Relaxed structures from a DFT study of interstitial H near the interface of amorphous Al2O3 on amorphous SiO2

They can include metastable forms and reference structures, such as a clean host or a free molecule. Learned potentials proposed many of the starting structures, and made any amorphous part.

A periodic cell (Al52HO148Si35, charge -1), relaxed in r2SCAN:
236
Lattice="11 0 0 0 11 0 0 0 24.3453" pbc="T T T"
O 2.636 6.424 0.023
Al 5.335 0.927 0.101
Al 2.496 2.886 0.109
Si 7.238 7.418 0.162
O 4.213 8.638 0.286
O 1.043 1.927 0.351
O 4.064 2.103 0.42
Si 8.901 5.133 0.363
Al 5.916 4.883 0.6
O 2.445 10.278 0.583
Al 0.946 0.18 0.739
Al 10.519 2.775 0.855
O 7.623 4.352 1.038
O 6.262 6.56 1.135
O 9.416 1.521 1.169
Al 9.899 7.75 1.204
O 8.166 8.359 1.168
O 9.547 6.034 1.596
Al 3.871 9.88 1.632
O 5.117 0.162 1.726
H 4.188 5.963 1.655
O 2 8.047 1.71
O 2.663 3.596 1.758
O 5.483 3.95 2.008
Al 2.557 6.367 1.984
Al 4.189 2.834 2.116
O 10.912 3.497 2.422
O 0.636 10.844 2.492
Al 8.498 1.225 2.562
O 10.578 8.48 2.588
Al 7.365 9.039 2.747
O 1.209 5.519 2.781
Al 5.197 6.76 2.827
O 5.711 8.465 2.807
O 7.479 10.792 2.768
Al 7.104 4.088 2.938
Al 10.351 5.148 2.92
Al 1.302 9.172 2.893
O 7.099 2.233 3.124
Al 5.928 0.826 3.247
Al 1.544 3.708 3.152
O 3.067 9.906 3.208
O 4.406 1.967 3.635
O 8.725 4.419 3.623
O 3.496 6.76 3.577
Al 0.335 0.871 3.895
O 1.655 2.013 3.904
O 6.21 5.587 3.857
O 9.604 1.324 3.958
O 8.368 8.348 4.015
O 10.22 6.225 4.303
Al 10.201 7.959 4.299
O 2.721 4.117 4.464
O 0.96 8.558 4.543
Al 3.849 10.313 4.706
O 5.546 10.817 4.689
Al 2.977 5.789 4.927
Al 3.141 2.368 4.983
Al 9.112 5.167 5.285
Al 9.405 2.347 5.39
O 10.855 3.304 5.425
O 0.241 10.903 5.454
O 2.989 0.563 5.629
Al 6.166 5.918 5.688
Al 7.858 8.184 5.721
O 3.534 8.86 5.676
O 4.37 5.713 5.938
O 7.952 6.354 5.902
O 8.349 3.616 6.008
Al 1.863 8.341 5.991
O 6.083 7.723 6.114
O 7.97 10.017 6.063
Al 6.503 0.01 6.22
O 1.951 6.616 6.249
O 9.799 8.305 6.163
Al 9.68 10.417 6.417
Al 1.582 0.159 6.586
O 9.467 1.222 6.735
O 6.54 1.634 6.662
O 3.508 2.974 6.706
O 10.236 5.474 6.719
Al 4.728 8.51 6.891
Al 10.955 3.942 7.019
O 6.106 4.576 7.013
Al 7.11 3.151 7.138
Al 4.352 4.538 7.317
O 5.626 9.965 7.276
O 1.651 9.528 7.376
Al 9.8 6.922 7.596
O 1.245 1.453 7.716
O 1.515 4.241 7.706
Al 1.829 5.943 7.941
Al 2.484 2.805 8.237
O 10.096 10.471 8.174
Al 10.479 1.309 8.315
O 10.108 3.107 8.372
O 3.54 5.857 8.408
O 0.412 6.959 8.495
O 8.745 8.113 8.527
O 3.985 8.75 8.535
O 8.675 5.691 8.749
O 7.358 3.28 8.961
O 4.261 3.599 9.004
Al 2.414 9.387 9.012
Al 5.692 9.6 9.01
Al 8.919 9.706 9.223
Al 8.965 4.049 9.334
Al 7.724 6.996 9.413
O 7.306 10.38 9.352
O 6.198 7.909 9.644
O 5.035 0.111 9.729
Al 5.839 3.64 9.84
O 1.913 2.731 9.94
O 2.407 10.854 9.984
O 10.808 1.037 10.172
Al 3.721 5.315 10.164
O 1.722 5.46 10.176
Al 0.651 6.892 10.258
O 1.887 8.207 10.312
O 5.617 5.274 10.435
Al 6.649 0.639 10.524
Al 1.556 1.24 10.805
O 9.516 9.865 10.833
O 9.753 4.164 10.894
O 8.271 1.221 10.95
O 5.901 2.401 11.123
Al 4 10.824 11.116
Si 9.635 0.411 11.204
O 7.774 6.75 11.152
O 3.994 6.856 11.156
Al 5.852 6.963 11.243
O 10.316 7.267 11.227
Al 1.485 3.959 11.268
Si 2.918 7.976 11.629
O 3.292 4.15 11.695
O 3.671 9.32 11.896
O 5.791 10.914 11.958
O 3.07 0.986 12.073
O 0.92 2.368 12.189
Si 9.04 7.08 12.166
O 7.564 3.989 12.256
Si 9.148 4.295 12.392
Si 6.411 2.962 12.614
O 0.877 4.949 12.607
O 10.177 0.614 12.718
O 1.975 7.374 12.778
O 6.012 7.762 12.812
O 9.235 5.752 13.066
O 8.579 8.268 13.155
Si 10.765 2.01 13.309
O 5.28 3.863 13.346
Si 3.674 4.023 13.291
O 9.704 3.192 13.403
Si 6.072 0.246 13.515
O 6.833 1.694 13.532
Si 1.612 5.982 13.569
Si 3.216 1.103 13.706
Si 7.085 8.419 13.812
O 3.082 2.687 14.017
O 3.041 5.308 14.055
O 6.876 10.02 14.144
O 4.629 0.5 14.201
O 2.102 0.202 14.438
O 0.648 6.41 14.771
O 0.146 1.765 14.851
O 7.079 7.724 15.271
Si 1.038 0.642 15.583
O 0.19 10.398 16.117
Si 10.953 6.532 16.205
O 10.317 8.007 16.423
O 9.769 5.451 16.452
O 1.828 1.302 16.802
Si 6.863 7.84 16.861
O 5.388 7.262 17.188
Si 10.665 9.357 17.239
O 1.107 6.292 17.296
O 7.064 9.42 17.318
O 8.15 1.192 17.61
O 1.674 3.738 17.644
O 7.79 6.744 17.609
Si 8.834 5.529 17.786
O 3.194 8.304 17.847
O 8.185 4.023 17.969
O 9.425 9.974 18.046
Si 1.851 2.216 18.115
Si 7.946 10.593 18.084
Si 1.84 5.228 18.244
O 3.401 5.666 18.22
Si 4.201 7.089 18.24
O 0.722 9.019 18.392
Si 8.006 2.526 18.603
O 3.283 2.016 18.846
Si 2.22 8.993 18.932
O 9.756 6.056 19.016
O 0.728 1.695 19.183
O 6.515 2.293 19.226
O 2.67 10.504 19.177
O 7.277 10.774 19.558
O 1.115 5.203 19.701
O 4.713 7.24 19.78
Si 3.327 0.776 19.896
O 9.048 2.435 19.862
O 4.829 0.418 20.223
Si 6.332 0.963 20.162
Si 10.688 5.723 20.306
O 2.345 8.105 20.275
Si 0.779 1.361 20.792
Si 3.661 7.49 21.008
O 9.742 4.688 21.102
O 10.937 0.076 21.248
O 2.365 1.173 21.158
Si 9.585 3.117 21.253
O 0.035 6.826 21.395
O 0.083 2.582 21.578
O 6.638 1.361 21.66
O 3.32 6.147 21.814
O 4.347 8.568 21.985
O 9.915 8.947 22.137
O 8.576 2.807 22.467
Si 10.106 10.491 22.538
Si 0.08 7.903 22.595
O 8.667 0.193 22.71
Si 7.717 1.483 22.847
O 1.569 8.485 22.813
O 2.456 4.051 23.22
Si 3.322 5.403 23.261
Si 5.083 9.092 23.299
O 5.156 10.666 23.308
O 6.522 8.347 23.431
O 4.861 5.012 23.623
O 8.162 6.277 23.776
O 10.859 10.534 23.944
O 10.668 7.413 24.077
O 6.876 1.657 24.2
O 10.033 4.144 24.222
Al 2.382 8.336 24.33

A periodic cell (Al52HO148Si35, charge -1), relaxed in r2SCAN:
236
Lattice="11 0 0 0 11 0 0 0 24.3453" pbc="T T T"
Al 5.323 1.044 0.144
Al 2.296 8.256 0.148
Al 2.538 2.938 0.217
Si 9.161 4.965 0.175
O 2.812 6.32 0.214
Si 6.832 7.657 0.327
Al 6.162 5.192 0.378
O 4.041 8.778 0.367
O 1.21 1.864 0.587
O 4.149 2.28 0.573
Al 0.651 0.167 0.818
O 2.094 10.12 0.762
Al 10.668 2.631 1.035
O 7.769 4.453 0.953
Al 9.73 7.701 1.236
O 9.692 1.24 1.282
O 5.802 6.779 1.315
O 9.756 5.927 1.444
O 7.992 8.22 1.388
Al 3.669 10.095 1.589
O 5.063 0.185 1.73
O 2.701 3.862 1.823
O 1.834 7.828 1.804
O 5.591 4.283 1.936
Al 2.402 6.153 1.986
Al 4.311 3.164 2.161
O 10.939 3.449 2.546
Al 8.543 1.166 2.571
O 10.474 8.483 2.569
O 0.529 10.811 2.608
Al 7.193 4.14 2.82
Al 1.237 9.151 2.837
O 7.454 10.806 2.79
O 7.136 2.27 2.923
Al 10.341 5.131 2.947
Al 7.358 9.066 2.934
Al 5.391 6.79 3.048
O 1.18 5.469 3.062
Al 5.917 0.9 3.206
O 3.044 9.862 3.201
Al 1.549 3.65 3.283
O 3.663 6.377 3.272
O 5.773 8.468 3.284
O 4.503 2.135 3.602
O 8.762 4.397 3.622
O 1.727 1.941 3.903
Al 0.328 0.875 3.977
O 9.567 1.307 4.023
O 6.385 5.61 3.987
O 8.403 8.419 4.158
O 10.11 6.274 4.271
Al 10.188 8 4.315
O 2.758 4.039 4.542
O 0.951 8.548 4.51
Al 3.907 10.228 4.671
O 5.547 10.912 4.674
Al 3.014 5.732 4.837
Al 3.225 2.311 4.995
Al 9.098 5.191 5.291
Al 9.409 2.319 5.457
O 10.922 3.175 5.457
O 0.259 10.901 5.514
O 3.049 0.5 5.609
O 3.564 8.763 5.625
Al 6.231 5.925 5.792
O 4.406 5.701 5.872
Al 7.891 8.211 5.854
O 8.383 3.636 6.031
Al 1.859 8.322 5.954
O 8.031 6.384 6.061
O 1.98 6.585 6.149
Al 6.497 0.036 6.223
O 9.86 8.332 6.21
O 7.97 10.03 6.171
O 6.125 7.697 6.268
Al 9.71 10.393 6.471
Al 1.64 0.141 6.593
O 6.573 1.667 6.638
O 3.573 2.919 6.727
O 10.31 5.438 6.671
O 9.469 1.2 6.802
Al 4.718 8.498 6.913
Al 0.004 3.898 7.015
O 6.118 4.59 7.07
Al 7.137 3.168 7.16
O 5.566 10.001 7.247
Al 4.35 4.532 7.293
O 1.704 9.495 7.355
Al 9.801 6.87 7.57
O 1.296 1.423 7.734
O 1.569 4.215 7.686
Al 1.843 5.931 7.849
O 10.149 10.442 8.216
Al 10.524 1.284 8.344
Al 2.529 2.782 8.259
O 10.159 3.093 8.384
O 3.542 5.867 8.36
O 0.442 6.922 8.455
O 8.754 8.091 8.51
O 4.001 8.739 8.553
O 8.732 5.668 8.753
O 7.387 3.278 8.973
O 4.258 3.619 9.013
Al 2.425 9.37 9.015
Al 5.705 9.605 8.989
Al 8.929 9.683 9.223
Al 9.01 4.025 9.348
O 7.319 10.383 9.316
Al 7.742 6.97 9.401
O 6.227 7.912 9.632
O 5.05 0.113 9.718
Al 5.854 3.646 9.837
O 1.93 2.711 9.954
O 2.422 10.838 9.984
Al 3.721 5.309 10.136
O 10.83 1.013 10.194
O 1.748 5.434 10.19
Al 0.67 6.857 10.226
O 1.89 8.188 10.301
O 5.635 5.283 10.407
Al 6.665 0.637 10.508
Al 1.578 1.222 10.823
O 9.498 9.845 10.844
O 8.287 1.214 10.934
O 9.803 4.137 10.903
O 5.914 2.401 11.112
O 7.791 6.731 11.14
O 4.006 6.849 11.129
Al 4.021 10.811 11.11
Si 9.64 0.391 11.209
Al 5.863 6.966 11.22
O 10.333 7.238 11.198
Al 1.509 3.942 11.285
Si 2.928 7.961 11.615
O 3.319 4.14 11.697
O 3.683 9.304 11.88
O 5.811 10.906 11.942
O 3.094 0.972 12.071
Si 9.061 7.06 12.15
O 0.938 2.34 12.21
O 7.597 3.973 12.231
Si 9.181 4.274 12.394
Si 6.436 2.959 12.601
O 0.902 4.924 12.63
O 10.171 0.594 12.724
O 1.995 7.359 12.77
O 6.024 7.763 12.787
O 9.262 5.736 13.056
O 8.595 8.235 13.154
Si 10.773 1.98 13.321
O 5.315 3.869 13.338
Si 3.707 4.023 13.29
O 9.721 3.173 13.414
Si 6.099 0.238 13.5
O 6.856 1.688 13.515
Si 1.637 5.973 13.575
Si 3.247 1.098 13.704
Si 7.095 8.407 13.797
O 3.123 2.682 14.014
O 3.072 5.306 14.057
O 6.912 10.014 14.119
O 4.659 0.486 14.192
O 2.13 0.205 14.441
O 0.674 6.426 14.77
O 0.133 1.716 14.864
O 7.038 7.72 15.26
Si 1.087 0.649 15.602
Si 10.99 6.566 16.209
O 0.316 10.395 16.215
O 10.339 8.037 16.432
O 9.827 5.463 16.468
O 1.889 1.398 16.757
Si 6.881 7.859 16.856
O 1.164 6.377 17.289
O 5.408 7.345 17.276
O 7.128 9.437 17.283
Si 10.712 9.354 17.296
O 8.159 1.207 17.589
O 1.804 3.855 17.566
O 7.801 6.733 17.564
Si 8.866 5.547 17.783
Si 1.938 2.336 18.048
O 8.235 4.033 17.991
O 3.235 8.403 17.979
O 9.468 10.012 18.063
Si 7.982 10.61 18.07
Si 1.883 5.314 18.246
O 3.434 5.766 18.305
Si 4.238 7.181 18.346
O 0.717 8.953 18.479
Si 8.024 2.527 18.599
O 3.36 2.067 18.777
O 9.769 6.136 19.001
Si 2.208 9.055 19.039
O 0.786 1.934 19.127
O 6.529 2.3 19.225
O 2.551 10.607 19.206
O 7.287 10.778 19.534
O 1.109 5.238 19.678
Si 3.334 0.851 19.854
O 9.048 2.372 19.862
O 4.734 7.298 19.893
O 4.821 0.388 20.132
Si 6.322 0.951 20.128
Si 10.671 5.73 20.292
O 2.383 8.219 20.415
Si 0.826 1.513 20.711
O 0 0.175 21
O 9.681 4.666 20.986
O 2.407 1.345 21.107
Si 3.692 7.549 21.125
Si 9.556 3.109 21.235
O 10.992 6.742 21.474
O 0.064 2.625 21.59
O 6.56 1.303 21.66
O 10.085 9.037 21.846
O 3.335 6.209 21.939
O 4.428 8.608 22.095
Si 10.194 10.575 22.29
O 8.51 2.823 22.433
O 8.721 0.215 22.476
Si 0.003 7.924 22.577
Si 7.722 1.437 22.767
O 1.53 8.273 22.964
O 2.415 4.052 23.278
Si 3.377 5.343 23.318
H 9.051 5.628 23.255
Si 4.89 9.361 23.413
O 4.653 10.928 23.363
O 4.861 4.856 23.655
O 7.115 6.438 23.718
O 10.945 10.712 23.677
O 6.396 9 23.89
O 10.285 7.686 23.994
O 6.966 1.481 24.186
O 10.245 3.829 24.287

A periodic cell (Al52HO148Si35, charge +1), relaxed in r2SCAN:
236
Lattice="11 0 0 0 11 0 0 0 24.3453" pbc="T T T"
Al 2.152 8.942 0.001
Al 5.398 1.075 0.086
Al 2.454 2.856 0.067
O 0.908 2.008 0.212
O 3.965 8.961 0.247
O 2.938 6.17 0.304
Si 7.026 7.494 0.259
O 4.09 2.204 0.422
Si 8.75 5.226 0.43
Al 5.862 4.868 0.605
O 2.189 10.628 0.644
Al 10.477 2.914 0.794
Al 0.482 0.39 0.9
O 7.537 4.402 1.121
O 9.644 1.434 1.218
O 5.99 6.596 1.181
Al 9.797 7.851 1.211
O 8.063 8.39 1.195
O 9.474 6.134 1.608
O 1.78 8.159 1.557
Al 3.707 10.249 1.573
O 5.122 0.28 1.7
O 2.536 3.539 1.729
Al 2.357 6.492 1.903
Al 4.111 2.93 2.139
O 5.336 4.143 2.091
O 10.831 3.591 2.376
Al 8.525 1.298 2.568
O 10.495 8.545 2.586
O 0.506 10.909 2.62
O 7.49 10.886 2.746
O 1.125 5.596 2.764
Al 7.396 9.149 2.839
Al 5.367 6.851 2.942
O 5.797 8.517 2.928
Al 1.214 9.263 2.887
O 7.082 2.32 3.029
Al 7.054 4.165 3.016
Al 10.271 5.218 2.952
Al 1.47 3.739 3.138
Al 5.913 0.917 3.247
O 3.606 6.581 3.214
O 3.021 9.95 3.151
O 4.382 2.018 3.618
O 8.696 4.488 3.638
O 1.603 2.066 3.906
O 6.292 5.657 3.917
Al 0.274 0.95 4.022
O 9.545 1.409 4.004
O 8.377 8.412 4.069
O 10.189 6.286 4.324
Al 10.181 8.017 4.346
O 2.703 4.156 4.378
O 0.964 8.575 4.503
Al 3.836 10.336 4.673
O 5.533 10.865 4.651
Al 3.009 5.818 4.803
Al 3.107 2.403 4.974
Al 9.111 5.214 5.334
O 10.821 3.308 5.442
Al 9.35 2.377 5.478
O 0.216 10.928 5.503
O 2.956 0.578 5.585
O 3.537 8.847 5.596
O 4.385 5.745 5.826
Al 6.195 5.976 5.763
Al 7.867 8.241 5.792
O 8.318 3.686 6.025
O 7.975 6.417 5.972
Al 1.852 8.365 5.977
O 1.971 6.628 6.144
O 6.08 7.77 6.139
O 7.954 10.064 6.09
Al 6.486 0.062 6.212
O 9.818 8.37 6.18
O 6.544 1.712 6.547
Al 9.669 10.434 6.478
Al 1.585 0.181 6.614
O 3.493 3.016 6.655
O 10.265 5.499 6.723
O 9.441 1.239 6.792
Al 4.705 8.565 6.882
Al 10.964 3.953 7.041
O 6.08 4.637 7.025
Al 7.078 3.203 7.155
Al 4.32 4.58 7.275
O 5.578 10.036 7.252
O 1.675 9.539 7.356
Al 9.798 6.921 7.639
O 1.25 1.489 7.714
O 1.533 4.265 7.685
Al 1.83 5.973 7.882
O 10.12 10.483 8.21
Al 2.505 2.836 8.254
O 3.541 5.895 8.347
Al 10.491 1.33 8.366
O 10.106 3.132 8.382
O 0.438 6.99 8.471
O 8.738 8.136 8.521
O 3.979 8.771 8.514
O 8.69 5.711 8.757
O 7.335 3.31 8.954
O 4.239 3.612 8.956
Al 2.415 9.406 9.023
Al 5.698 9.631 8.999
Al 8.925 9.722 9.253
O 7.314 10.412 9.317
Al 8.957 4.062 9.36
Al 7.72 7.016 9.423
O 6.2 7.941 9.634
O 5.046 0.14 9.714
Al 5.805 3.656 9.843
O 1.904 2.752 9.938
O 2.416 10.885 9.962
Al 3.702 5.362 10.146
O 10.821 1.05 10.195
O 1.741 5.481 10.156
Al 0.66 6.905 10.255
O 1.881 8.233 10.312
O 5.596 5.3 10.4
Al 6.66 0.662 10.52
Al 1.572 1.262 10.822
O 8.284 1.252 10.925
O 9.769 4.172 10.902
O 9.5 9.888 10.865
O 5.902 2.415 11.114
O 3.989 6.891 11.132
Al 4.019 10.851 11.107
Si 9.637 0.437 11.227
O 7.759 6.76 11.155
Al 5.843 6.984 11.243
O 10.294 7.277 11.189
Al 1.493 3.978 11.269
Si 2.919 8.008 11.629
O 3.305 4.167 11.677
O 3.677 9.35 11.879
O 5.808 10.919 11.945
O 3.081 1.012 12.054
O 0.931 2.388 12.202
O 7.584 3.987 12.247
Si 9.035 7.093 12.164
Si 9.164 4.305 12.403
Si 6.427 2.965 12.61
O 0.891 4.987 12.59
O 10.169 0.648 12.739
O 1.984 7.402 12.777
O 5.995 7.762 12.819
O 9.247 5.769 13.061
O 8.562 8.263 13.169
Si 10.782 2.033 13.333
O 5.295 3.869 13.334
Si 3.692 4.031 13.275
O 9.731 3.224 13.432
Si 6.077 0.246 13.51
O 6.846 1.691 13.52
Si 1.644 6 13.56
Si 3.22 1.115 13.691
Si 7.065 8.412 13.827
O 3.09 2.698 14.006
O 3.07 5.322 14.035
O 4.63 0.508 14.183
O 6.861 10.014 14.155
O 2.098 0.193 14.392
O 0.705 6.417 14.784
O 0.175 1.769 14.874
O 7.036 7.712 15.291
Si 1.044 0.596 15.556
O 0.159 10.364 16.076
Si 0.025 6.459 16.221
O 9.813 5.396 16.412
O 10.425 7.933 16.523
O 1.876 1.17 16.802
Si 6.873 7.772 16.888
Si 10.71 9.341 17.246
O 1.16 6.102 17.306
O 5.433 7.142 17.291
O 7.07 9.344 17.382
O 8.19 1.112 17.614
O 7.853 6.686 17.59
Si 8.866 5.446 17.727
O 1.583 3.54 17.787
O 3.134 8.026 17.841
O 8.224 3.941 17.904
O 9.45 9.896 18.076
Si 7.973 10.52 18.107
Si 1.835 2.001 18.162
Si 1.881 5.051 18.27
O 3.46 5.442 18.256
Si 4.212 6.896 18.282
O 0.808 9.14 18.405
Si 8.056 2.465 18.567
O 3.255 1.895 18.94
Si 2.299 8.901 18.893
O 9.778 5.891 19.006
O 3.038 10.307 19.07
O 0.746 1.287 19.181
O 6.571 2.263 19.214
O 7.325 10.744 19.597
O 9.109 2.401 19.841
O 1.192 5.143 19.751
O 4.653 7.131 19.847
Si 3.416 0.611 19.914
Si 6.412 0.964 20.183
Si 10.728 5.595 20.266
O 2.309 8.104 20.314
O 4.913 0.465 20.386
Si 0.816 1.12 20.81
Si 3.634 7.515 21.052
O 2.369 0.788 21.169
Si 9.751 3 21.211
O 9.853 4.592 21.182
O 0.025 6.786 21.313
O 0.286 2.516 21.407
O 10.864 0.021 21.534
O 6.815 1.436 21.65
O 4.283 8.707 21.948
O 3.292 6.271 22.005
O 9.803 8.819 22.27
O 8.937 2.551 22.541
Si 0.064 7.847 22.462
Si 9.992 10.359 22.732
Si 7.812 1.441 22.886
O 1.475 8.477 22.852
O 8.546 0.002 22.955
O 2.476 4.042 23.191
Si 3.417 5.341 23.324
Si 4.952 9.264 23.278
O 5.144 10.83 23.285
O 4.976 4.897 23.52
O 6.321 8.433 23.552
O 7.959 6.351 23.875
O 10.638 7.176 24.011
H 10.958 6.263 24.137
O 6.966 1.767 24.22
O 9.915 4.309 24.224
O 10.712 10.216 24.191

A periodic cell (Al52HO148Si35, net moment 1 μB), relaxed in r2SCAN:
236
Lattice="11 0 0 0 11 0 0 0 24.3453" pbc="T T T"
Al 5.338 0.949 0.138
Al 2.542 2.936 0.125
Al 2.337 8.341 0.059
Si 7.122 7.39 0.235
O 1.073 1.986 0.336
O 2.615 6.396 0.301
O 4.151 8.645 0.349
Si 8.944 5.161 0.414
O 4.085 2.144 0.517
Al 6.062 4.74 0.508
O 2.384 10.292 0.596
Al 0.907 0.235 0.74
Al 10.538 2.818 0.839
O 7.704 4.34 1.141
O 6.037 6.48 1.104
O 9.448 1.557 1.17
Al 9.843 7.778 1.248
O 8.073 8.277 1.255
Al 3.813 9.961 1.62
O 5.122 0.145 1.74
O 9.591 6.04 1.654
O 2.635 3.713 1.757
O 1.855 8.065 1.771
O 5.449 4.097 2.014
Al 2.308 6.377 2.043
Al 4.172 2.955 2.179
O 10.934 3.554 2.397
Al 8.501 1.262 2.548
O 0.607 10.908 2.496
O 10.482 8.572 2.62
Al 7.383 9.082 2.819
O 7.489 10.826 2.764
Al 5.416 6.733 2.864
O 5.777 8.426 2.891
Al 1.227 9.25 2.914
Al 7.133 4.1 2.981
Al 10.31 5.136 3.026
O 7.075 2.263 3.081
O 1.181 5.533 3.066
Al 5.917 0.847 3.245
Al 1.53 3.681 3.205
O 3.674 6.438 3.2
O 3.047 9.904 3.204
O 4.421 1.989 3.626
O 8.753 4.369 3.7
Al 0.305 0.903 3.922
O 1.659 2.002 3.909
O 6.348 5.591 3.907
O 9.582 1.37 3.961
O 8.345 8.391 4.094
O 10.119 6.285 4.331
Al 10.162 8.011 4.341
O 2.801 4.056 4.426
O 0.949 8.56 4.534
Al 3.855 10.287 4.702
O 5.546 10.82 4.675
Al 3.011 5.748 4.79
Al 3.168 2.335 4.998
Al 9.391 2.386 5.403
O 10.863 3.326 5.407
Al 9.102 5.2 5.357
O 0.237 10.912 5.449
O 2.997 0.54 5.621
O 3.538 8.803 5.629
Al 6.197 5.943 5.749
O 4.389 5.714 5.83
Al 7.859 8.223 5.807
O 7.972 6.394 6.011
Al 1.852 8.328 5.982
O 8.361 3.655 6.071
O 1.976 6.585 6.132
O 7.957 10.05 6.116
Al 6.486 0.037 6.228
O 6.079 7.737 6.153
O 9.813 8.355 6.187
Al 9.678 10.44 6.439
Al 1.582 0.158 6.589
O 6.534 1.677 6.607
O 9.482 1.246 6.734
O 3.522 2.964 6.697
O 10.28 5.487 6.729
Al 4.707 8.521 6.904
Al 10.971 3.935 7.023
O 6.089 4.603 7.025
Al 7.096 3.173 7.162
Al 4.33 4.555 7.276
O 5.577 10 7.261
O 1.665 9.521 7.358
Al 9.804 6.922 7.619
O 1.255 1.461 7.706
O 1.54 4.239 7.683
Al 1.834 5.95 7.856
O 10.104 10.49 8.183
Al 10.494 1.321 8.334
Al 2.506 2.809 8.255
O 3.541 5.887 8.342
O 10.12 3.119 8.376
O 0.454 6.979 8.455
O 8.737 8.126 8.516
O 3.974 8.758 8.536
O 8.703 5.702 8.757
O 7.349 3.301 8.965
O 4.24 3.626 8.987
Al 2.406 9.395 9.021
Al 5.686 9.621 9.005
Al 8.911 9.721 9.222
Al 8.972 4.053 9.349
O 7.3 10.406 9.32
Al 7.722 7.003 9.41
O 6.201 7.93 9.631
O 5.03 0.131 9.722
Al 5.821 3.658 9.843
O 1.911 2.731 9.946
O 2.405 10.866 9.98
Al 3.707 5.34 10.136
O 10.814 1.044 10.179
O 1.744 5.458 10.162
Al 0.671 6.886 10.234
O 1.882 8.217 10.314
O 5.608 5.3 10.404
Al 6.647 0.659 10.517
Al 1.559 1.244 10.826
O 9.5 9.877 10.831
O 8.273 1.24 10.925
O 9.773 4.156 10.898
O 5.897 2.418 11.117
O 7.766 6.747 11.142
O 3.99 6.872 11.138
Al 4.006 10.836 11.12
Si 9.63 0.424 11.204
Al 5.848 6.98 11.236
O 10.307 7.256 11.167
Al 1.496 3.963 11.275
Si 2.917 7.988 11.631
O 3.302 4.157 11.689
O 3.677 9.328 11.888
O 5.796 10.926 11.947
O 3.066 0.985 12.082
Si 9.049 7.083 12.138
O 0.923 2.369 12.206
O 7.582 3.993 12.243
Si 9.166 4.298 12.396
Si 6.421 2.976 12.609
O 0.884 4.966 12.6
O 10.161 0.625 12.718
O 1.977 7.387 12.781
O 6.02 7.778 12.801
O 9.251 5.765 13.049
O 8.595 8.28 13.118
Si 10.764 2.007 13.326
O 5.294 3.884 13.338
Si 3.687 4.035 13.286
O 9.72 3.206 13.421
Si 6.084 0.256 13.507
O 6.844 1.704 13.519
Si 1.62 5.992 13.571
Si 3.227 1.111 13.716
Si 7.106 8.431 13.791
O 3.099 2.698 14.016
O 3.05 5.318 14.05
O 6.896 10.031 14.127
O 4.644 0.507 14.195
O 2.122 0.215 14.468
O 0.657 6.414 14.777
O 0.129 1.727 14.867
O 7.126 7.735 15.25
Si 1.051 0.635 15.613
Si 10.974 6.526 16.218
O 0.258 10.372 16.188
O 9.792 5.438 16.463
O 10.335 7.997 16.462
O 1.823 1.333 16.824
Si 6.888 7.845 16.835
O 5.387 7.311 17.131
O 1.143 6.286 17.297
Si 10.697 9.333 17.295
O 7.108 9.413 17.317
O 8.17 1.181 17.632
O 7.773 6.714 17.588
O 1.787 3.761 17.698
Si 8.837 5.521 17.78
O 3.224 8.383 17.896
O 8.204 4.011 17.992
Si 1.896 2.227 18.142
O 9.458 9.973 18.091
Si 7.974 10.582 18.102
Si 4.247 7.165 18.233
Si 1.882 5.261 18.278
O 3.431 5.749 18.3
O 0.723 8.952 18.472
Si 8.015 2.512 18.619
O 3.321 1.946 18.86
O 9.753 6.075 19.008
Si 2.218 8.954 19.022
O 0.762 1.754 19.225
O 6.521 2.275 19.244
O 2.592 10.463 19.381
O 7.288 10.759 19.574
O 1.116 5.224 19.721
O 4.843 7.346 19.749
O 9.048 2.412 19.892
Si 3.331 0.759 19.965
Si 6.335 0.941 20.173
O 4.837 0.375 20.257
Si 10.672 5.732 20.298
O 2.402 7.975 20.308
Si 0.805 1.415 20.828
Si 3.788 7.45 20.986
O 9.717 4.696 21.085
O 2.392 1.258 21.219
O 10.972 0.119 21.279
Si 9.576 3.127 21.263
O 10.992 6.818 21.416
O 0.081 2.62 21.621
O 6.625 1.349 21.681
O 3.634 6.048 21.765
O 4.316 8.556 22.031
O 9.928 8.979 22.122
Si 4.037 4.566 22.331
O 8.567 2.829 22.489
Si 10.113 10.519 22.535
Si 0.026 7.888 22.614
O 8.672 0.215 22.722
Si 7.713 1.499 22.85
O 1.537 8.382 22.891
O 2.732 4.065 23.191
O 5.317 4.655 23.339
Si 5.021 9.1 23.347
O 5.085 10.676 23.367
O 6.458 8.354 23.512
O 8.052 6.237 23.879
H 2.516 5.676 24.001
O 10.845 10.547 23.956
O 10.528 7.412 24.082
O 6.876 1.677 24.216
O 10.064 4.197 24.209
